Relaxed point defects in CaNi3ZnAl (P-62m)

Each is one defect in a periodic cell, named by the atoms that it adds and removes. Nearby atoms may have rearranged, and its site needn't be the most stable one. Unless it was free, the lattice is the bulk crystal's, which may come from another functional.

One interstitial He atom (Al9Ca9HeNi27Zn9), relaxed in r2SCAN with the lattice free:
55
Lattice="4.484 7.7663 0 4.4838 -7.7662 0 0 0 -11.4983" pbc="T T T"
Ni 4.511 -4.97 -11.492
Ni 2.435 -1.424 -11.492
Ni 6.544 -1.4 -11.492
Ni 2.435 1.405 -11.492
Ni 6.544 1.381 -11.492
Ni 4.511 4.952 -11.492
Zn 3.054 -5.277 -9.582
Ca 4.496 -2.598 -9.582
Al 1.46 -2.517 -9.582
He 0.015 -0.011 -9.582
Zn 2.898 -0.009 -9.582
Al 6.086 -0.009 -9.582
Al 1.46 2.498 -9.582
Ca 4.497 2.579 -9.582
Zn 3.054 5.258 -9.582
Ni 4.511 -4.97 -7.672
Ni 2.258 -3.899 -7.652
Ni 2.435 -1.424 -7.672
Ni 6.544 -1.4 -7.672
Ni 4.489 -0.009 -7.653
Ni 2.435 1.405 -7.672
Ni 6.544 1.381 -7.672
Ni 2.258 3.88 -7.652
Ni 4.511 4.952 -7.672
Ca 0.013 -0.01 -7.44
Zn 3.077 -5.317 -5.749
Ca 4.496 -2.598 -5.722
Al 1.446 -2.491 -5.746
Zn 2.852 -0.009 -5.749
Al 6.114 -0.009 -5.746
Al 1.446 2.473 -5.746
Ca 4.497 2.58 -5.722
Zn 3.077 5.298 -5.749
Ni 4.509 -4.987 -3.833
Ni 2.258 -3.898 -3.833
Ni 2.421 -1.414 -3.833
Ni 6.559 -1.393 -3.833
Ca 0.012 -0.009 -3.833
Ni 4.489 -0.009 -3.833
Ni 2.422 1.396 -3.833
Ni 6.559 1.374 -3.833
Ni 2.258 3.88 -3.833
Ni 4.509 4.968 -3.833
Zn 3.077 -5.317 -1.917
Ca 4.496 -2.598 -1.944
Al 1.446 -2.491 -1.919
Zn 2.852 -0.009 -1.916
Al 6.114 -0.009 -1.919
Al 1.446 2.473 -1.919
Ca 4.497 2.58 -1.944
Zn 3.077 5.298 -1.916
Ca 0.013 -0.01 -0.225
Ni 2.258 -3.899 -0.013
Ni 4.489 -0.009 -0.013
Ni 2.258 3.88 -0.013
